Relaxed crystal structures

FePd2Te2 (Ibam), relaxed in r2SCAN:
{"group": "Ibam", "cell": {"a": 6.197, "b": 14.789, "c": 4.802}, "sites": [["Fe", "4a", 0, 0, 0.25], ["Pd", "8j", 0.1367, 0.4248, 0], ["Te", "8j", 0.2287, 0.1344, 0]]}

FePd2Te2 (Ibam), no spin, relaxed in r2SCAN:
{"group": "Ibam", "cell": {"a": 6.277, "b": 11.131, "c": 5.256}, "sites": [["Fe", "4a", 0, 0, 0.25], ["Pd", "8j", 0.1304, 0.3949, 0], ["Te", "8j", 0.2125, 0.1428, 0]]}

Ba2CoAs2 (C2/m), relaxed in r2SCAN:
{"group": "C2/m", "cell": {"a": 15.112, "b": 6.41, "c": 6.929, "beta": 117.11}, "sites": [["Ba", "4i", 0.1384, 0, 0.8351], ["Ba", "4i", 0.3565, 0, 0.5479], ["Co", "4g", 0, 0.2725, 0], ["As", "4i", 0.1021, 0, 0.2852], ["As", "4i", 0.3979, 0, 0.0989]]}

Ni2FeSe2 (Ibam), relaxed in r2SCAN:
{"group": "Ibam", "cell": {"a": 6.04, "b": 9.989, "c": 5.017}, "sites": [["Fe", "4a", 0, 0, 0.25], ["Ni", "8j", 0.1807, 0.3844, 0], ["Se", "8j", 0.2774, 0.1409, 0]]}

Na2NiSe2 (C2/m), relaxed in r2SCAN:
{"group": "C2/m", "cell": {"a": 13.373, "b": 6.007, "c": 6.28, "beta": 117.3}, "sites": [["Na", "4i", 0.1358, 0, 0.458], ["Na", "4i", 0.3532, 0, 0.1796], ["Ni", "4g", 0, 0.2692, 0], ["Se", "4i", 0.1083, 0, 0.9073], ["Se", "4i", 0.3846, 0, 0.6747]]}

Cs2VAs2 (Ibam), relaxed in r2SCAN:
{"group": "Ibam", "cell": {"a": 7.876, "b": 14.571, "c": 6.352}, "sites": [["V", "4a", 0, 0, 0.25], ["Cs", "8j", 0.154, 0.3465, 0], ["As", "8j", 0.1641, 0.0891, 0]]}

K2VAs2 (Ibam), relaxed in r2SCAN:
{"group": "Ibam", "cell": {"a": 7.188, "b": 13.447, "c": 6.208}, "sites": [["V", "4a", 0, 0, 0.25], ["K", "8j", 0.1578, 0.3487, 0], ["As", "8j", 0.1816, 0.0974, 0]]}

K2FeAs2 (Ibam), relaxed in r2SCAN:
{"group": "Ibam", "cell": {"a": 7.138, "b": 13.293, "c": 6.099}, "sites": [["Fe", "4a", 0, 0, 0.25], ["K", "8j", 0.1597, 0.3525, 0], ["As", "8j", 0.1734, 0.0971, 0]]}

Ag2CoSe2 (Ibam), relaxed in r2SCAN:
{"group": "Ibam", "cell": {"a": 6.551, "b": 10.473, "c": 5.781}, "sites": [["Co", "4a", 0, 0, 0.25], ["Ag", "8j", 0.1198, 0.3857, 0], ["Se", "8j", 0.2062, 0.1322, 0]]}

Ag2CoTe2 (Ibam), relaxed in r2SCAN:
{"group": "Ibam", "cell": {"a": 6.573, "b": 11.865, "c": 5.599}, "sites": [["Co", "4a", 0, 0, 0.25], ["Ag", "8j", 0.1458, 0.3967, 0], ["Te", "8j", 0.2169, 0.1395, 0]]}
